Relaxed surfaces of Mo3Zn2O8 (P63mc)

Miller indices refer to the conventional cell with roughly a = 5.8 Å, c = 9.9 Å. A slab's termination, or an adsorbate's site, needn't be the most stable one. Unless it was free, the lattice is the bulk crystal's, which may come from another functional.

A (0001) slab (12 Mo, 32 O and 8 Zn atoms), relaxed in r2SCAN with the first 26 atoms held:
52
Lattice="5.7616 0 0 -2.8808 4.9897 0 0 0 33.7675" pbc="T T F"
Zn 2.881 1.663 12.254
O 1.439 0.831 13.415
O 4.322 0.831 13.415
O 2.881 3.328 13.415
O 0 3.326 13.527
Mo 0 1.45 14.576
Mo -1.625 4.265 14.576
Mo 1.625 4.265 14.576
O -1.34 2.553 15.718
O 1.34 2.553 15.718
O 0 4.874 15.718
O 0 0 15.986
Zn 2.881 1.663 16.55
Zn 0 3.326 17.218
O 0 1.662 18.379
O -1.442 4.159 18.379
O 1.442 4.159 18.379
O 2.881 1.663 18.491
Mo 1.256 0.725 19.54
Mo 4.506 0.725 19.54
Mo 2.881 3.54 19.54
O 2.881 0.116 20.682
O 1.541 2.437 20.682
O 4.221 2.437 20.682
O 0 0 20.95
Zn 0 3.326 21.514
Zn 0 3.326 7.797
O 0 1.572 8.334
O -1.519 4.204 8.334
O 1.519 4.204 8.334
O 2.881 1.663 8.65
Mo 1.27 0.733 9.6
Mo 4.492 0.733 9.6
Mo 2.881 3.523 9.6
O 2.881 0.083 10.721
O 1.512 2.454 10.721
O 4.25 2.454 10.721
O 0 0 11.003
Zn 0 3.326 11.62
Zn 2.881 1.663 22.225
O 1.424 0.822 23.333
O 4.338 0.822 23.333
O 2.881 3.346 23.333
O 0 3.326 23.446
Mo 0 1.466 24.517
Mo -1.611 4.257 24.517
Mo 1.611 4.257 24.517
O -1.344 2.55 25.568
O 1.344 2.55 25.568
O 0 4.878 25.568
O 0 0 25.935
Zn 2.881 1.663 26.114

A (10-10) slab (18 Mo, 48 O and 12 Zn atoms), relaxed in r2SCAN:
78
Lattice="5.7616 0 0 0 9.9279 0 0 0 29.5491" pbc="T T F"
O 0 3.82 7.171
O 2.881 3.641 7.378
Zn 2.881 5.467 7.707
O 1.432 6.692 7.801
O 4.33 6.692 7.801
Mo 1.181 2.668 8.191
Mo 4.581 2.668 8.191
O 0 1.178 8.745
Mo 0 7.21 8.684
O 2.881 1.455 8.873
Zn 2.881 9.535 9.332
O 1.492 3.588 9.81
O 4.27 3.588 9.81
O 1.336 8.574 9.853
O 4.426 8.574 9.853
Zn 0 0.101 10.526
O 2.881 6.298 10.573
O 0 6.394 10.556
Zn 0 4.487 10.727
Mo 2.881 2.461 10.838
O 1.438 1.272 11.423
O 4.324 1.272 11.423
Mo 1.638 7.422 11.537
Mo 4.124 7.422 11.537
O 0 8.531 12.171
O 2.881 3.828 12.31
O 2.881 8.817 12.302
O 0 3.557 12.416
Mo 1.624 2.407 13.012
Mo 4.138 2.407 13.012
O 1.443 6.221 13.086
O 4.319 6.221 13.086
Mo 2.881 7.375 13.719
O 2.881 1.238 13.935
O 0 1.358 13.946
Zn 0 5.07 13.945
Zn 0 9.34 13.935
O 1.341 3.547 14.709
O 4.42 3.547 14.709
O 1.54 8.511 14.84
O 4.222 8.511 14.84
Zn 2.881 0.106 15.605
Zn 2.881 4.376 15.614
O 0 6.202 15.614
O 2.881 6.322 15.603
Mo 0 2.411 15.83
O 1.438 1.257 16.463
O 4.324 1.257 16.463
Mo 1.257 7.371 16.537
Mo 4.505 7.371 16.537
O 2.881 8.521 17.133
O 0 3.853 17.247
O 0 8.792 17.239
O 2.881 3.567 17.379
Mo 1.243 2.458 18.012
Mo 4.519 2.458 18.012
O 1.443 6.236 18.126
O 4.318 6.236 18.126
Mo 0 7.425 18.711
Zn 2.881 9.451 18.822
O 0 1.334 18.976
O 2.881 1.431 18.993
Zn 2.881 5.064 19.023
O 1.545 3.61 19.696
O 4.217 3.61 19.696
O 1.389 8.552 19.739
O 4.373 8.552 19.739
Zn 0 4.571 20.217
O 0 6.419 20.676
O 2.881 6.142 20.804
Mo 2.881 2.246 20.865
Mo 1.7 7.632 21.359
Mo 4.062 7.632 21.359
O 1.449 1.728 21.748
O 4.313 1.728 21.748
Zn 0 0.503 21.842
O 0 8.605 22.171
O 2.881 8.784 22.378

A (10-13) slab (30 Mo, 80 O and 20 Zn atoms), relaxed in r2SCAN with the first 48 atoms held:
130
Lattice="5.7616 0 0 2.8808 17.9621 0 0 0 29.5923" pbc="T T F"
O 4.322 16.584 12.345
O 7.201 16.584 12.345
Mo 1.625 0.56 12.454
Mo 4.136 0.56 12.454
O 1.34 2.618 12.459
O 4.422 2.618 12.459
O 5.762 11.551 12.491
O 2.881 11.796 12.65
Zn 2.881 3.819 12.66
O 1.439 6.909 12.806
O 4.322 6.909 12.806
Mo 5.762 8.066 13.432
O 5.762 0.684 13.742
O 2.881 14.503 13.725
Mo 5.762 16.71 13.655
O 4.422 9.617 13.774
O 7.102 9.617 13.774
O 5.762 14.567 13.819
O 2.881 0.735 14.029
Zn 5.762 2.802 14.136
O 5.762 4.831 14.184
O 2.881 4.892 14.278
Mo 1.256 6.254 14.634
Mo 4.506 6.254 14.634
Zn 5.762 11.09 14.596
Zn 2.881 9.335 14.958
O 4.32 12.426 15.103
O 7.203 12.426 15.103
O 2.881 7.393 15.249
Mo 4.136 14.364 15.211
Mo 7.387 14.364 15.211
O 4.422 16.422 15.217
O 7.102 16.422 15.217
O 5.762 7.637 15.408
Zn 2.881 17.623 15.418
O 1.442 2.75 15.564
O 4.32 2.75 15.564
Mo 2.881 3.908 16.19
Mo 2.881 12.552 16.413
O 1.541 5.459 16.532
O 4.221 5.459 16.532
O 5.762 10.345 16.483
O 5.762 14.488 16.5
O 2.881 10.408 16.576
O 2.881 14.539 16.787
O 2.881 0.673 16.941
Zn 5.762 16.606 16.894
O 5.762 0.734 17.036
O 4.322 15.447 7.368
O 7.201 15.447 7.368
Mo 5.762 16.62 8.078
O 1.608 0.088 8.334
O 4.154 0.088 8.334
O 5.762 4.869 8.264
O 5.762 13.262 8.446
O 2.881 13.298 8.842
Zn 5.762 11.54 9.035
Mo 4.478 14.659 9.043
Mo 7.045 14.659 9.043
Zn 2.881 1.442 9.115
Zn 2.881 17.738 9.28
O 1.443 2.806 9.564
O 4.319 2.806 9.564
Mo 1.207 4.794 9.737
Mo 4.555 4.794 9.737
O 1.506 6.702 9.777
O 4.255 6.702 9.777
O 2.881 15.762 9.805
O 5.762 15.998 9.933
O 4.266 10.999 10.004
O 7.257 10.999 10.004
Zn 5.762 7.701 10.228
Mo 2.881 12.294 10.655
Mo 5.762 2.87 10.863
O 2.881 0.711 10.993
O 2.881 4.794 10.982
O 4.243 13.718 11.007
O 7.28 13.718 11.007
O 5.762 0.755 11.06
O 5.762 4.861 11.325
Zn 2.881 6.957 11.254
O 2.881 8.989 11.431
O 5.762 9.068 11.525
Zn 2.881 15.286 11.782
Mo 4.125 10.415 11.877
Mo 7.398 10.415 11.877
Zn 5.762 13.507 12.193
Mo 1.63 2.092 17.378
Mo 4.132 2.092 17.378
Zn 2.881 6.918 17.394
Zn 5.762 5.217 17.706
O 1.452 8.315 17.904
O 4.31 8.315 17.904
O 5.762 3.241 17.959
Mo 4.523 10.227 17.981
Mo 7 10.227 17.981
O 4.247 12.314 17.987
O 7.277 12.314 17.987
O 2.881 3.471 18.155
Zn 5.762 13.548 18.194
O 4.308 16.498 18.289
O 7.215 16.498 18.289
Mo 2.881 17.74 18.979
O 1.353 1.275 19.334
O 4.408 1.275 19.334
O 2.881 6.207 19.274
O 5.762 6.287 19.313
Mo 5.762 8.412 19.256
O 2.881 10.527 19.35
Zn 2.881 12.6 19.419
O 5.762 10.448 19.57
O 5.762 14.649 19.767
Zn 5.762 2.794 19.932
O 2.881 14.396 20.127
Mo 4.19 15.943 20.079
Mo 7.333 15.943 20.079
O 1.436 4.019 20.49
O 4.326 4.019 20.49
Zn 2.881 9.096 20.606
Zn 2.881 1.021 20.656
O 1.339 8.081 20.716
O 4.423 8.081 20.716
Mo 1.57 6.025 20.761
Mo 4.191 6.025 20.761
O 5.762 16.971 20.804
O 2.881 17.25 20.954
Mo 2.881 4.076 21.684
O 5.762 5.931 21.886
O 2.881 2.242 22.093
O 2.881 5.967 22.353

A (10-12) slab (24 Mo, 64 O and 16 Zn atoms), relaxed in r2SCAN with the first 38 atoms held:
104
Lattice="5.7616 0 0 0 14.0766 0 0 0 28.7354" pbc="T T F"
O 1.541 0.709 11.896
O 4.221 0.709 11.896
Zn 2.881 9.435 12.331
Mo 1.256 12.766 12.293
Mo 4.506 12.766 12.293
O 1.439 10.844 12.567
O 4.322 10.844 12.567
Zn 0 7.785 13.031
O 2.881 3.217 13.153
O 0 3.295 13.234
Mo 1.625 4.7 13.316
Mo 4.136 4.7 13.316
Zn 2.881 1.218 13.504
O 2.881 13.14 13.532
O 0 5.937 13.696
O 2.881 6.208 13.804
Mo 0 11.225 13.827
O 0 13.246 13.804
O 2.881 9.074 14.328
O 0 9.154 14.407
O 1.439 1.446 14.914
O 4.322 1.446 14.914
Mo 0 2.704 15.301
O 1.34 4.292 15.333
O 4.422 4.292 15.333
O 1.34 11.248 15.415
O 4.422 11.248 15.415
Zn 2.881 12.465 15.377
Mo 1.625 9.229 15.813
Mo 4.136 9.229 15.813
Zn 0 5.898 15.85
O 1.442 7.307 16.086
O 4.32 7.307 16.086
Zn 2.881 4.247 16.55
O 0 13.756 16.672
Mo 1.256 1.163 16.835
Mo 4.506 1.163 16.835
O 2.881 13.834 16.753
O 2.881 2.124 7.343
O 1.418 8.736 7.98
O 4.344 8.736 7.98
Mo 0 10.052 8.42
O 1.273 11.478 8.361
O 4.488 11.478 8.361
O 1.386 4.209 8.483
O 4.375 4.209 8.483
Zn 2.881 5.326 8.663
Mo 1.674 2.338 8.802
Mo 4.088 2.338 8.802
Zn 0 13.003 8.855
O 1.439 0.336 9.012
O 4.323 0.336 9.012
Zn 2.881 11.341 9.376
O 0 6.804 9.584
O 2.881 6.889 9.712
Mo 1.253 8.29 9.792
Mo 4.508 8.29 9.792
Zn 0 4.796 9.861
O 0 2.562 10.012
Mo 2.881 0.649 10.27
O 2.881 9.519 10.253
O 2.881 2.687 10.352
O 0 9.827 10.351
O 0 12.623 10.83
O 2.881 12.679 10.888
O 1.437 4.997 11.401
O 4.325 4.997 11.401
Zn 0 1.92 11.826
Mo 2.881 6.264 11.798
O 1.548 7.82 11.847
O 4.214 7.82 11.847
Zn 0 11.757 16.934
O 0 9.613 17.034
O 2.881 2.396 17.206
O 0 2.672 17.327
Mo 2.881 7.687 17.327
O 2.881 9.703 17.335
O 0 5.579 17.888
O 2.881 5.628 17.938
O 1.445 11.934 18.394
O 4.316 11.934 18.394
Mo 2.881 13.276 18.839
O 1.533 0.749 18.918
O 4.229 0.749 18.918
O 1.503 7.769 18.934
O 4.258 7.769 18.934
Zn 0 9 18.871
Zn 2.881 2.353 19.223
Mo 1.271 5.715 19.376
Mo 4.49 5.715 19.376
O 1.506 3.733 19.62
O 4.256 3.733 19.62
O 0 10.394 20.198
Mo 1.569 11.71 20.246
Mo 4.193 11.71 20.246
Zn 0 0.741 20.252
Zn 2.881 8.259 20.302
O 2.881 6.229 20.538
O 2.881 10.209 20.586
Mo 0 3.991 20.734
O 0 12.86 20.784
O 0 6.035 20.948
O 2.881 13.148 20.873
O 0 2.239 21.406
